Relaxed structures from a DFT study of the reaction O-MoCl3(OH)* + H2O → O-MoCl2(OH)2* + HCl (co-reactant's ligand exchange; following O-H* + MoCl5 → O-MoCl4* + HCl and then O-MoCl4* + H2O → O-MoCl3(OH)* + HCl; the grafted Mo is bonded to one O of the surface) on α-cristobalite SiO2(101) with 4.9 single silanols per nm²

They can include metastable forms and reference structures, such as a clean host or a free molecule. Learned potentials proposed many of the starting structures, and made any amorphous part.

A slab (Cl3H18MoO66Si32, net moment 1 μB), relaxed in r2SCAN+rVV10 with the first 40 atoms held:
120
Lattice="12.8567 0 0 -2.0524 12.6918 0 0 0 27.5" pbc="T T F"
H 7.08 2.814 6
H 3.353 5.987 6
H -0.375 9.16 6
H 8.755 12.333 6
H 1.73 0.184 6.474
H 10.859 3.357 6.474
H 7.132 6.53 6.474
H 3.405 9.703 6.474
O 5.86 1.102 7.332
O 2.133 4.275 7.332
O 11.262 7.448 7.332
O 7.535 10.621 7.332
Si 6.589 2.542 7.355
Si 2.862 5.715 7.355
Si -0.866 8.888 7.355
Si 8.264 12.061 7.355
Si 2.254 0.294 7.843
O 9.266 0.518 7.774
Si 11.383 3.467 7.843
O 5.539 3.691 7.774
Si 7.656 6.64 7.843
O 1.812 6.864 7.774
Si 3.929 9.813 7.843
O 10.942 10.037 7.774
O 0 2.816 7.898
O 9.129 5.989 7.898
O 5.402 9.162 7.898
O 1.675 12.335 7.898
Si 5.232 0.017 8.345
O 2.383 1.84 8.29
Si 1.505 3.19 8.345
O 11.512 5.013 8.29
Si 10.634 6.363 8.345
O 7.785 8.186 8.29
Si 6.907 9.536 8.345
O 4.058 11.358 8.29
O 7.806 2.577 8.414
O 4.078 5.75 8.414
O 0.351 8.923 8.414
O 9.48 12.096 8.414
Si 9.103 1.719 8.848
Si 5.381 4.893 8.849
Si 10.777 11.238 8.85
O 10.409 2.671 8.866
O 6.681 5.85 8.864
Si 1.65 8.065 8.854
O 2.953 9.019 8.864
O -0.775 12.193 8.866
O 5.247 0.678 9.819
O 1.53 3.793 9.844
O 10.674 7.008 9.821
O 6.919 10.171 9.829
O 8.891 1.134 10.336
O 5.213 4.306 10.345
O 10.553 10.667 10.342
O 1.46 7.485 10.351
O 9.302 5.274 11.219
O 1.826 11.645 11.201
Si 4.631 0.386 11.28
O 0.125 2.124 11.321
Si 0.901 3.543 11.305
Si 10.033 6.718 11.268
O 5.536 8.473 11.273
Si 6.302 9.898 11.292
O 8.978 7.882 11.631
O 3.589 1.555 11.692
O -0.114 4.746 11.654
O 5.271 11.077 11.678
Si 9.432 1.303 11.85
Si 5.743 4.506 11.863
Si 1.974 7.665 11.878
Si 11.096 10.806 11.859
O 10.894 0.635 12.001
O -0.27 10.2 11.957
O 7.215 3.887 12.081
O 3.445 7.034 12.07
O 9.592 2.859 12.253
O 5.841 6.062 12.261
O 2.097 9.226 12.277
Si 1.253 10.6 12.303
O -1.646 12.355 12.32
O 5.822 0.421 12.37
Si 12.413 1.035 12.373
O 2.076 3.56 12.421
Si 8.763 4.242 12.353
O 11.201 6.757 12.386
Si 4.979 7.424 12.381
O 7.493 9.922 12.383
O 8.405 0.539 12.833
Si 3.42 2.745 12.776
O 4.709 3.709 12.819
Si -0.343 5.9 12.772
O 0.942 6.875 12.842
Si 8.785 9.03 12.76
O 10.087 9.988 12.819
Si 5.072 12.243 12.776
O 1.488 11.356 13.717
O 12.57 1.73 13.841
O 8.967 4.923 13.819
O 5.095 8.061 13.869
H 9.868 4.895 14.17
O -0.712 5.22 14.205
H 5.985 8.228 14.203
O 8.433 8.353 14.195
O 4.828 11.539 14.224
O 3.201 2.151 14.292
H 8.792 7.479 14.379
H -0.218 4.437 14.467
H 12.508 1.157 14.609
H 4.012 1.876 14.766
H 3.476 10.324 14.873
H 4.443 12.147 14.886
H 2.322 1.04 14.958
Cl -0.453 9.744 15.239
O 2.048 0.21 15.489
O 2.771 10.076 15.511
Mo 1.041 11.449 15.575
Cl 4.944 0.363 16.021
H 3.188 9.897 16.362
Cl 1.133 10.849 17.809

A slab (Cl3H18MoO66Si32, net moment 1 μB), relaxed in r2SCAN+rVV10 with the first 40 atoms held:
120
Lattice="12.8567 0 0 -2.0524 12.6918 0 0 0 27.5" pbc="T T F"
H 7.08 2.814 6
H 3.353 5.987 6
H -0.375 9.16 6
H 8.755 12.333 6
H 1.73 0.184 6.474
H 10.859 3.357 6.474
H 7.132 6.53 6.474
H 3.405 9.703 6.474
O 5.86 1.102 7.332
O 2.133 4.275 7.332
O 11.262 7.448 7.332
O 7.535 10.621 7.332
Si 6.589 2.542 7.355
Si 2.862 5.715 7.355
Si -0.866 8.888 7.355
Si 8.264 12.061 7.355
Si 2.254 0.294 7.843
O 9.266 0.518 7.774
Si 11.383 3.467 7.843
O 5.539 3.691 7.774
Si 7.656 6.64 7.843
O 1.812 6.864 7.774
Si 3.929 9.813 7.843
O 10.942 10.037 7.774
O 0 2.816 7.898
O 9.129 5.989 7.898
O 5.402 9.162 7.898
O 1.675 12.335 7.898
Si 5.232 0.017 8.345
O 2.383 1.84 8.29
Si 1.505 3.19 8.345
O 11.512 5.013 8.29
Si 10.634 6.363 8.345
O 7.785 8.186 8.29
Si 6.907 9.536 8.345
O 4.058 11.358 8.29
O 7.806 2.577 8.414
O 4.078 5.75 8.414
O 0.351 8.923 8.414
O 9.48 12.096 8.414
Si 9.104 1.719 8.849
Si 1.648 8.066 8.849
Si 10.777 11.237 8.849
O 10.409 2.672 8.865
Si 5.381 4.893 8.851
O 6.68 5.851 8.863
O 2.953 9.019 8.866
O -0.774 12.191 8.866
O 5.251 0.673 9.824
O 1.526 3.793 9.842
O 10.674 7.009 9.822
O 6.927 10.166 9.83
O 8.899 1.133 10.338
O 5.216 4.316 10.349
O 1.437 7.493 10.346
O 10.56 10.648 10.334
O 9.312 5.28 11.228
O 1.836 11.65 11.213
Si 4.641 0.397 11.29
O 0.121 2.136 11.34
Si 0.907 3.548 11.31
Si 10.04 6.724 11.273
O 5.545 8.475 11.286
Si 6.313 9.899 11.294
O 8.987 7.888 11.641
O 3.603 1.562 11.709
O -0.105 4.758 11.652
O 5.28 11.081 11.663
Si 9.448 1.304 11.851
Si 5.746 4.509 11.868
Si 1.97 7.655 11.863
Si 11.1 10.801 11.851
O 10.909 0.639 12
O 3.442 7.02 12.021
O -0.266 10.181 11.955
O 7.222 3.894 12.075
O 9.599 2.861 12.251
O 5.842 6.067 12.276
O 2.108 9.217 12.283
Si 1.255 10.585 12.277
O -1.621 12.352 12.279
O 5.824 0.401 12.389
Si 12.431 1.026 12.385
O 2.091 3.58 12.41
Si 8.77 4.243 12.357
O 11.213 6.767 12.388
Si 4.966 7.418 12.371
O 7.5 9.926 12.388
O 8.413 0.542 12.831
Si 3.42 2.753 12.801
O 4.718 3.713 12.824
Si -0.336 5.902 12.776
O 0.954 6.878 12.85
Si 8.793 9.036 12.771
O 10.095 9.996 12.82
Si 5.091 12.236 12.774
O 1.424 11.315 13.729
O 8.967 4.914 13.827
O 12.587 1.651 13.878
O 4.991 8.056 13.866
H 9.862 4.872 14.191
O -0.701 5.224 14.21
O 8.44 8.372 14.208
O 4.875 11.492 14.207
O 3.169 2.185 14.304
H 5.852 8.251 14.255
H 8.838 7.525 14.428
H -0.207 4.444 14.48
H -0.02 1.033 14.574
H 3.957 1.873 14.781
H 3.594 10.173 14.852
H 4.556 12.068 14.922
H 2.206 0.842 15.238
H 2.684 8.962 15.208
Cl -0.382 9.592 15.298
O 2.87 9.879 15.441
O -0.194 12.657 15.508
Mo 1.13 11.333 15.568
Cl 4.889 0.313 15.957
Cl 1.238 10.854 17.793

A slab (Cl3H18MoO66Si32, net moment 1 μB), relaxed in r2SCAN+rVV10 with the first 40 atoms held:
120
Lattice="12.8567 0 0 -2.0524 12.6918 0 0 0 27.5" pbc="T T F"
H 7.08 2.814 6
H 3.353 5.987 6
H -0.375 9.16 6
H 8.755 12.333 6
H 1.73 0.184 6.474
H 10.859 3.357 6.474
H 7.132 6.53 6.474
H 3.405 9.703 6.474
O 5.86 1.102 7.332
O 2.133 4.275 7.332
O 11.262 7.448 7.332
O 7.535 10.621 7.332
Si 6.589 2.542 7.355
Si 2.862 5.715 7.355
Si -0.866 8.888 7.355
Si 8.264 12.061 7.355
Si 2.254 0.294 7.843
O 9.266 0.518 7.774
Si 11.383 3.467 7.843
O 5.539 3.691 7.774
Si 7.656 6.64 7.843
O 1.812 6.864 7.774
Si 3.929 9.813 7.843
O 10.942 10.037 7.774
O 0 2.816 7.898
O 9.129 5.989 7.898
O 5.402 9.162 7.898
O 1.675 12.335 7.898
Si 5.232 0.017 8.345
O 2.383 1.84 8.29
Si 1.505 3.19 8.345
O 11.512 5.013 8.29
Si 10.634 6.363 8.345
O 7.785 8.186 8.29
Si 6.907 9.536 8.345
O 4.058 11.358 8.29
O 7.806 2.577 8.414
O 4.078 5.75 8.414
O 0.351 8.923 8.414
O 9.48 12.096 8.414
Si 9.101 1.718 8.846
Si 10.778 11.243 8.848
O 10.41 2.666 8.867
Si 5.38 4.894 8.852
O 6.681 5.848 8.863
Si 1.649 8.063 8.851
O 2.95 9.021 8.865
O -0.771 12.192 8.866
O 5.259 0.64 9.838
O 1.539 3.794 9.843
O 10.65 7.002 9.826
O 6.964 10.165 9.823
O 8.865 1.123 10.326
O 1.442 7.474 10.339
O 5.199 4.325 10.351
O 10.562 10.714 10.357
O 5.512 8.488 11.234
Si 4.665 0.376 11.313
O 0.179 2.081 11.296
Si 0.923 3.525 11.307
O 9.325 5.27 11.274
Si 10.041 6.721 11.295
Si 6.319 9.891 11.271
O 1.836 11.644 11.287
O 5.304 11.101 11.598
O 3.637 1.562 11.699
O -0.115 4.7 11.672
O 8.99 7.882 11.676
Si 9.415 1.286 11.834
O 10.888 0.616 11.939
Si 5.745 4.518 11.866
Si 1.984 7.624 11.858
Si 11.085 10.821 11.879
O 7.21 3.871 12.039
O 3.463 7.009 12.004
O -0.282 10.215 11.984
O 9.583 2.835 12.243
Si 12.381 1.051 12.348
O 5.854 6.073 12.279
O 2.094 9.189 12.266
Si 1.252 10.555 12.323
O 5.838 0.377 12.422
O 2.093 3.539 12.424
Si 8.75 4.22 12.372
O 11.243 6.758 12.374
Si 4.987 7.432 12.352
O 7.477 9.884 12.391
O -1.659 12.364 12.416
O 8.423 0.509 12.839
Si 3.446 2.741 12.795
O 4.717 3.728 12.833
Si -0.328 5.873 12.778
O 0.978 6.824 12.832
Si 8.791 9.033 12.809
O 10.076 10.014 12.827
Si 5.104 12.19 12.775
O 12.463 1.803 13.795
O 5.203 8.041 13.838
O 1.417 11.189 13.82
O 8.859 4.83 13.865
H 4.927 8.944 14.041
O 4.929 11.348 14.144
H 9.73 5.068 14.204
O -0.69 5.213 14.217
O 3.205 2.116 14.285
O 8.642 8.43 14.295
H -0.861 12.429 14.322
H 11.976 1.428 14.532
H -0.232 4.401 14.453
H 7.813 7.991 14.51
H 2.162 0.849 14.795
H 3.979 1.751 14.752
H 4.396 11.737 14.856
O 1.704 0.022 15.098
Cl -0.586 9.569 15.272
Mo 1.12 11.091 15.653
Cl 4.867 0.133 15.959
Cl 2.625 9.481 16.171
O 0.432 11.541 17.297
H -0.314 12.107 17.522

A slab (Cl3H18MoO66Si32, net moment 1 μB), relaxed in r2SCAN+rVV10 with the first 40 atoms held:
120
Lattice="12.8567 0 0 -2.0524 12.6918 0 0 0 27.5" pbc="T T F"
H 7.08 2.814 6
H 3.353 5.987 6
H -0.375 9.16 6
H 8.755 12.333 6
H 1.73 0.184 6.474
H 10.859 3.357 6.474
H 7.132 6.53 6.474
H 3.405 9.703 6.474
O 5.86 1.102 7.332
O 2.133 4.275 7.332
O 11.262 7.448 7.332
O 7.535 10.621 7.332
Si 6.589 2.542 7.355
Si 2.862 5.715 7.355
Si -0.866 8.888 7.355
Si 8.264 12.061 7.355
Si 2.254 0.294 7.843
O 9.266 0.518 7.774
Si 11.383 3.467 7.843
O 5.539 3.691 7.774
Si 7.656 6.64 7.843
O 1.812 6.864 7.774
Si 3.929 9.813 7.843
O 10.942 10.037 7.774
O 0 2.816 7.898
O 9.129 5.989 7.898
O 5.402 9.162 7.898
O 1.675 12.335 7.898
Si 5.232 0.017 8.345
O 2.383 1.84 8.29
Si 1.505 3.19 8.345
O 11.512 5.013 8.29
Si 10.634 6.363 8.345
O 7.785 8.186 8.29
Si 6.907 9.536 8.345
O 4.058 11.358 8.29
O 7.806 2.577 8.414
O 4.078 5.75 8.414
O 0.351 8.923 8.414
O 9.48 12.096 8.414
Si 9.102 1.718 8.85
Si 5.379 4.894 8.849
Si 10.776 11.239 8.845
O 10.41 2.669 8.865
O 6.682 5.846 8.864
Si 1.651 8.067 8.851
O 2.952 9.022 8.864
O -0.774 12.191 8.866
O 5.263 0.634 9.839
O 1.527 3.791 9.848
O 10.657 6.991 9.833
O 6.972 10.169 9.819
O 8.874 1.141 10.338
O 5.181 4.33 10.347
O 10.549 10.662 10.332
O 1.46 7.504 10.354
O 5.503 8.507 11.228
Si 4.655 0.393 11.312
O 0.118 2.13 11.329
Si 0.914 3.54 11.317
O 9.313 5.272 11.281
Si 10.036 6.719 11.297
Si 6.316 9.907 11.262
O 1.784 11.686 11.301
O 5.307 11.125 11.569
O 3.655 1.608 11.674
O -0.104 4.74 11.683
O 8.992 7.887 11.672
Si 11.082 10.804 11.848
Si 9.416 1.295 11.853
Si 5.733 4.532 11.857
Si 1.997 7.69 11.872
O 10.888 0.636 11.965
O 7.19 3.863 12.013
O 3.462 7.052 12.047
O -0.295 10.165 11.957
O 9.572 2.848 12.277
O 5.857 6.089 12.259
O 2.111 9.254 12.281
Si 1.211 10.589 12.331
O -1.634 12.357 12.296
O 5.82 0.37 12.429
Si 12.401 1.021 12.358
O 2.083 3.541 12.435
Si 8.72 4.224 12.37
O 11.224 6.737 12.399
Si 5 7.453 12.357
O 7.469 9.892 12.387
O 8.406 0.519 12.841
Si 3.448 2.76 12.792
O 4.702 3.768 12.84
Si -0.297 5.913 12.78
O 0.965 6.915 12.846
Si 8.785 9.044 12.799
O 10.071 10.021 12.818
Si 5.097 12.191 12.766
O 5.257 8.06 13.839
O 1.245 11.228 13.835
O 12.562 1.525 13.901
O 8.773 4.847 13.863
H 4.972 8.961 14.045
H 12.311 2.423 14.141
O 4.926 11.317 14.115
O -0.513 5.174 14.22
H 9.604 5.19 14.201
O 3.245 2.111 14.276
O 8.625 8.426 14.282
H 7.759 8.068 14.503
H 4.028 1.718 14.704
H 4.364 11.68 14.82
H 2.208 0.935 14.902
H 0.869 0.136 14.994
H -0.207 5.638 15.003
O 1.761 0.184 15.369
Cl -0.97 9.845 15.482
Mo 0.938 11.086 15.665
Cl 4.861 0.027 15.91
Cl 2.299 9.262 15.872
O 0.746 11.471 17.457
H 1.082 12.203 17.984

A slab (Cl3H16MoO65Si32, net moment 1 μB), relaxed in r2SCAN+rVV10 with the first 40 atoms held:
117
Lattice="12.8567 0 0 -2.0524 12.6918 0 0 0 27.5" pbc="T T F"
H 7.08 2.814 6
H 3.353 5.987 6
H -0.375 9.16 6
H 8.755 12.333 6
H 1.73 0.184 6.474
H 10.859 3.357 6.474
H 7.132 6.53 6.474
H 3.405 9.703 6.474
O 5.86 1.102 7.332
O 2.133 4.275 7.332
O 11.262 7.448 7.332
O 7.535 10.621 7.332
Si 6.589 2.542 7.355
Si 2.862 5.715 7.355
Si -0.866 8.888 7.355
Si 8.264 12.061 7.355
Si 2.254 0.294 7.843
O 9.266 0.518 7.774
Si 11.383 3.467 7.843
O 5.539 3.691 7.774
Si 7.656 6.64 7.843
O 1.812 6.864 7.774
Si 3.929 9.813 7.843
O 10.942 10.037 7.774
O 0 2.816 7.898
O 9.129 5.989 7.898
O 5.402 9.162 7.898
O 1.675 12.335 7.898
Si 5.232 0.017 8.345
O 2.383 1.84 8.29
Si 1.505 3.19 8.345
O 11.512 5.013 8.29
Si 10.634 6.363 8.345
O 7.785 8.186 8.29
Si 6.907 9.536 8.345
O 4.058 11.358 8.29
O 7.806 2.577 8.414
O 4.078 5.75 8.414
O 0.351 8.923 8.414
O 9.48 12.096 8.414
Si 5.383 4.895 8.844
Si 10.777 11.239 8.846
Si 9.106 1.72 8.85
O 10.41 2.672 8.863
O 6.68 5.853 8.861
Si 1.648 8.062 8.85
O 2.947 9.023 8.866
O -0.771 12.189 8.867
O 1.541 3.806 9.837
O 10.684 7.031 9.81
O 6.934 10.17 9.827
O 5.2 0.605 9.859
O 8.903 1.152 10.345
O 5.231 4.297 10.332
O 1.443 7.465 10.337
O 10.561 10.663 10.335
O 9.317 5.295 11.188
O 0.182 2.116 11.315
Si 0.916 3.555 11.3
Si 10.039 6.74 11.253
O 5.436 8.573 11.271
Si 6.283 9.95 11.286
Si 4.653 0.436 11.368
O 1.791 11.721 11.49
O -0.131 4.736 11.635
O 8.972 7.892 11.613
O 5.328 11.201 11.626
O 3.655 1.648 11.755
Si 5.783 4.577 11.83
Si 9.472 1.341 11.85
Si 1.976 7.616 11.857
Si 11.065 10.807 11.861
O 10.935 0.676 11.975
O 3.447 6.988 12.02
O -0.313 10.15 11.997
O 7.237 3.927 12.072
O 5.904 6.15 12.138
O 9.63 2.902 12.237
O 2.093 9.19 12.243
Si 8.789 4.275 12.337
Si 4.963 7.452 12.345
O -1.617 12.351 12.309
O 5.864 0.478 12.429
Si 12.452 1.044 12.384
O 2.092 3.633 12.412
O 11.21 6.775 12.369
O 7.45 9.897 12.4
Si 1.203 10.512 12.363
Si 3.459 2.876 12.8
O 4.731 3.857 12.82
Si -0.355 5.885 12.757
O 0.943 6.849 12.835
Si 8.757 9.018 12.761
O 10.034 10.009 12.801
Si 5.132 12.296 12.803
O 8.454 0.604 12.856
O 8.99 4.978 13.793
O -0.273 1.705 13.858
O 5.016 7.999 13.86
O 1.248 10.967 13.967
H 9.886 4.938 14.159
O -0.738 5.202 14.183
O 8.471 8.324 14.195
H 5.83 8.37 14.213
O 4.95 11.513 14.196
O 3.266 2.367 14.342
H 8.71 7.397 14.304
H -0.294 4.383 14.425
H 0.151 1.171 14.548
H 4.074 2.063 14.788
H 4.38 11.884 14.881
H 2.293 1.323 15.184
O 1.751 0.542 15.481
Cl -1.389 10.581 15.506
Mo 0.639 11.627 15.528
Cl 4.673 0.238 15.939
Cl 1.133 10.597 17.483

A slab (Cl3H16MoO65Si32, net moment 1 μB), relaxed in r2SCAN+rVV10 with the first 40 atoms held:
117
Lattice="12.8567 0 0 -2.0524 12.6918 0 0 0 27.5" pbc="T T F"
H 7.08 2.814 6
H 3.353 5.987 6
H -0.375 9.16 6
H 8.755 12.333 6
H 1.73 0.184 6.474
H 10.859 3.357 6.474
H 7.132 6.53 6.474
H 3.405 9.703 6.474
O 5.86 1.102 7.332
O 2.133 4.275 7.332
O 11.262 7.448 7.332
O 7.535 10.621 7.332
Si 6.589 2.542 7.355
Si 2.862 5.715 7.355
Si -0.866 8.888 7.355
Si 8.264 12.061 7.355
Si 2.254 0.294 7.843
O 9.266 0.518 7.774
Si 11.383 3.467 7.843
O 5.539 3.691 7.774
Si 7.656 6.64 7.843
O 1.812 6.864 7.774
Si 3.929 9.813 7.843
O 10.942 10.037 7.774
O 0 2.816 7.898
O 9.129 5.989 7.898
O 5.402 9.162 7.898
O 1.675 12.335 7.898
Si 5.232 0.017 8.345
O 2.383 1.84 8.29
Si 1.505 3.19 8.345
O 11.512 5.013 8.29
Si 10.634 6.363 8.345
O 7.785 8.186 8.29
Si 6.907 9.536 8.345
O 4.058 11.358 8.29
O 7.806 2.577 8.414
O 4.078 5.75 8.414
O 0.351 8.923 8.414
O 9.48 12.096 8.414
Si 1.65 8.065 8.846
Si 10.775 11.24 8.848
Si 9.102 1.718 8.85
O 10.409 2.67 8.865
Si 5.378 4.893 8.851
O 6.681 5.847 8.864
O 2.95 9.024 8.867
O -0.77 12.186 8.866
O 5.266 0.638 9.84
O 1.531 3.805 9.838
O 10.66 6.994 9.831
O 6.97 10.171 9.821
O 8.877 1.136 10.336
O 5.182 4.327 10.348
O 1.455 7.488 10.343
O 10.544 10.671 10.34
O 5.538 8.484 11.232
Si 4.667 0.402 11.315
O 0.163 2.109 11.313
Si 0.932 3.531 11.31
O 9.325 5.269 11.28
Si 10.051 6.714 11.3
Si 6.338 9.891 11.271
O 1.814 11.674 11.287
O 5.309 11.087 11.607
O 3.657 1.59 11.703
O -0.111 4.712 11.68
O 9.009 7.882 11.683
Si 9.445 1.289 11.844
O 10.914 0.632 11.938
Si 5.737 4.507 11.86
Si 2.007 7.647 11.854
O -0.298 10.17 11.94
Si 11.073 10.825 11.857
O 7.203 3.851 11.997
O 3.481 7.036 12.018
O 9.588 2.842 12.265
O 5.867 6.065 12.271
O 2.107 9.219 12.268
Si 1.218 10.553 12.256
O -1.63 12.363 12.317
O 5.835 0.358 12.431
Si 12.418 1.041 12.38
O 2.113 3.572 12.408
Si 8.731 4.212 12.362
O 11.249 6.735 12.39
Si 5.017 7.43 12.352
O 7.495 9.885 12.391
O 8.43 0.51 12.834
Si 3.441 2.75 12.826
O 4.72 3.738 12.844
Si -0.29 5.886 12.774
O 0.991 6.87 12.837
Si 8.811 9.036 12.813
O 10.098 10.013 12.839
Si 5.119 12.192 12.769
O 5.242 8.041 13.839
O 1.286 11.2 13.796
O 12.504 1.611 13.889
O 8.78 4.833 13.857
H 5.017 8.963 14.022
H 12.409 2.551 14.062
O 4.936 11.339 14.137
H 9.632 5.076 14.229
O -0.518 5.155 14.215
O 3.163 2.141 14.292
O 8.652 8.421 14.296
H 7.816 7.988 14.497
H 3.856 1.65 14.75
H 4.525 11.758 14.905
H -0.21 5.614 15
Cl -0.294 9.146 15.365
Mo 1.227 10.848 15.561
Cl 2.727 12.654 16.09
Cl 2.781 9.426 16.383
O 0.061 11.706 16.722
H 0.338 12.588 17.011

A slab (Cl2H17MoO66Si32, net moment 1 μB), relaxed in r2SCAN+rVV10 with the first 40 atoms held:
118
Lattice="12.8567 0 0 -2.0524 12.6918 0 0 0 27.5" pbc="T T F"
H 7.08 2.814 6
H 3.353 5.987 6
H -0.375 9.16 6
H 8.755 12.333 6
H 1.73 0.184 6.474
H 10.859 3.357 6.474
H 7.132 6.53 6.474
H 3.405 9.703 6.474
O 5.86 1.102 7.332
O 2.133 4.275 7.332
O 11.262 7.448 7.332
O 7.535 10.621 7.332
Si 6.589 2.542 7.355
Si 2.862 5.715 7.355
Si -0.866 8.888 7.355
Si 8.264 12.061 7.355
Si 2.254 0.294 7.843
O 9.266 0.518 7.774
Si 11.383 3.467 7.843
O 5.539 3.691 7.774
Si 7.656 6.64 7.843
O 1.812 6.864 7.774
Si 3.929 9.813 7.843
O 10.942 10.037 7.774
O 0 2.816 7.898
O 9.129 5.989 7.898
O 5.402 9.162 7.898
O 1.675 12.335 7.898
Si 5.232 0.017 8.345
O 2.383 1.84 8.29
Si 1.505 3.19 8.345
O 11.512 5.013 8.29
Si 10.634 6.363 8.345
O 7.785 8.186 8.29
Si 6.907 9.536 8.345
O 4.058 11.358 8.29
O 7.806 2.577 8.414
O 4.078 5.75 8.414
O 0.351 8.923 8.414
O 9.48 12.096 8.414
Si 10.773 11.233 8.844
Si 9.112 1.718 8.862
O 10.409 2.68 8.863
Si 5.377 4.895 8.854
O 6.682 5.844 8.867
Si 1.648 8.067 8.853
O 2.955 9.018 8.862
O -0.779 12.191 8.867
O 5.254 0.676 9.822
O 1.484 3.834 9.822
O 10.685 7.004 9.819
O 6.936 10.168 9.829
O 1.45 7.5 10.35
O 10.514 10.609 10.305
O 8.996 1.151 10.375
O 5.173 4.345 10.368
O 9.275 5.32 11.248
O 1.845 11.618 11.189
Si 4.646 0.35 11.279
Si 0.862 3.611 11.288
Si 10.045 6.747 11.27
O 5.548 8.482 11.279
Si 6.325 9.905 11.296
O 0.143 2.166 11.355
O 8.996 7.926 11.599
O 3.589 1.53 11.683
O -0.153 4.787 11.684
O 5.305 11.097 11.67
O -0.263 10.136 11.841
Si 11.111 10.758 11.798
Si 9.473 1.342 11.919
Si 5.728 4.52 11.882
Si 1.98 7.684 11.871
O 7.197 3.894 12.037
O 3.454 7.041 12.019
O 10.952 0.745 12.212
O -1.608 12.327 12.166
O 9.561 2.905 12.319
O 2.117 3.655 12.32
O 2.122 9.239 12.292
Si 1.224 10.585 12.293
O 5.825 0.414 12.377
Si 12.53 1.026 12.402
Si 8.733 4.284 12.373
O 5.811 6.06 12.351
O 11.201 6.789 12.392
Si 4.972 7.445 12.386
O 7.506 9.924 12.399
Si 3.405 2.782 12.659
O 8.417 0.545 12.843
O 4.719 3.666 12.849
Si -0.337 5.951 12.817
O 0.968 6.893 12.842
Si 8.815 9.042 12.761
O 10.116 9.998 12.818
Si 5.085 12.246 12.79
O 1.299 11.394 13.68
O 0.169 1.567 13.877
O 8.966 4.909 13.853
O 5.179 8.068 13.873
H 8.728 5.829 14.025
H 4.83 8.947 14.062
H 1.936 1.978 14.212
O 2.915 2.175 14.189
O 8.588 8.271 14.176
O 4.839 11.5 14.207
O -0.512 5.329 14.295
H 11.476 4.982 14.521
H 0.203 0.877 14.567
H 7.72 8.383 14.577
H 3.467 1.501 14.785
H 4.205 11.907 14.812
O -0.112 9.605 14.88
Mo 0.496 11.328 15.442
O -0.863 12.325 15.532
H -0.272 8.985 15.602
Cl 4.31 0.358 15.895
Cl 1.024 10.395 17.486

A slab (Cl2H17MoO66Si32, net moment 1 μB), relaxed in r2SCAN+rVV10 with the first 40 atoms held:
118
Lattice="12.8567 0 0 -2.0524 12.6918 0 0 0 27.5" pbc="T T F"
H 7.08 2.814 6
H 3.353 5.987 6
H -0.375 9.16 6
H 8.755 12.333 6
H 1.73 0.184 6.474
H 10.859 3.357 6.474
H 7.132 6.53 6.474
H 3.405 9.703 6.474
O 5.86 1.102 7.332
O 2.133 4.275 7.332
O 11.262 7.448 7.332
O 7.535 10.621 7.332
Si 6.589 2.542 7.355
Si 2.862 5.715 7.355
Si -0.866 8.888 7.355
Si 8.264 12.061 7.355
Si 2.254 0.294 7.843
O 9.266 0.518 7.774
Si 11.383 3.467 7.843
O 5.539 3.691 7.774
Si 7.656 6.64 7.843
O 1.812 6.864 7.774
Si 3.929 9.813 7.843
O 10.942 10.037 7.774
O 0 2.816 7.898
O 9.129 5.989 7.898
O 5.402 9.162 7.898
O 1.675 12.335 7.898
Si 5.232 0.017 8.345
O 2.383 1.84 8.29
Si 1.505 3.19 8.345
O 11.512 5.013 8.29
Si 10.634 6.363 8.345
O 7.785 8.186 8.29
Si 6.907 9.536 8.345
O 4.058 11.358 8.29
O 7.806 2.577 8.414
O 4.078 5.75 8.414
O 0.351 8.923 8.414
O 9.48 12.096 8.414
Si 10.775 11.236 8.841
Si 9.11 1.718 8.861
O 10.409 2.678 8.862
Si 5.377 4.895 8.854
O 6.682 5.845 8.866
Si 1.648 8.065 8.85
O 2.953 9.019 8.863
O -0.777 12.191 8.868
O 5.235 0.659 9.83
O 1.497 3.833 9.823
O 10.691 7.003 9.82
O 6.944 10.168 9.829
O 1.442 7.486 10.34
O 10.534 10.617 10.31
O 8.975 1.152 10.37
O 5.179 4.349 10.367
Si 4.643 0.367 11.301
O 0.139 2.168 11.334
Si 0.868 3.61 11.286
O 9.287 5.324 11.257
Si 10.059 6.748 11.275
O 5.551 8.493 11.281
Si 6.332 9.912 11.297
O 1.815 11.645 11.265
O 9.019 7.936 11.601
O 3.601 1.554 11.705
O -0.144 4.794 11.668
O 5.317 11.108 11.665
Si 11.11 10.784 11.805
Si 9.47 1.341 11.908
Si 5.739 4.534 11.879
Si 1.989 7.666 11.854
O -0.277 10.128 11.922
O 7.206 3.9 12.031
O 3.463 7.025 11.985
O 10.947 0.728 12.16
O -1.6 12.346 12.184
O 9.57 2.902 12.308
O 2.111 3.656 12.332
O 5.831 6.076 12.34
O 2.13 9.225 12.26
Si 1.232 10.567 12.336
O 5.836 0.421 12.381
Si 12.513 1.044 12.396
Si 8.742 4.281 12.375
O 11.217 6.795 12.398
Si 4.971 7.448 12.381
O 7.517 9.929 12.4
Si 3.413 2.807 12.684
O 8.424 0.549 12.848
O 4.725 3.7 12.85
Si -0.326 5.941 12.817
O 0.975 6.896 12.839
Si 8.821 9.044 12.763
O 10.124 10.012 12.83
Si 5.094 12.249 12.794
O 1.293 11.241 13.786
O 0.086 1.624 13.861
O 8.975 4.896 13.859
O 5.137 8.067 13.87
H 8.718 5.807 14.046
H 4.786 8.944 14.061
O 2.993 2.221 14.23
O 8.619 8.25 14.163
O 4.845 11.491 14.202
H 2.031 2.035 14.328
O -0.488 5.303 14.284
H -0.841 9.63 14.331
H 11.501 4.978 14.54
H 0.171 0.973 14.581
H 7.865 8.486 14.71
H 3.596 1.528 14.83
H 4.218 11.903 14.813
O -0.525 9.825 15.224
Mo 0.46 11.422 15.522
O -0.724 12.626 15.607
Cl 4.436 0.421 15.812
Cl 1.116 10.571 17.543
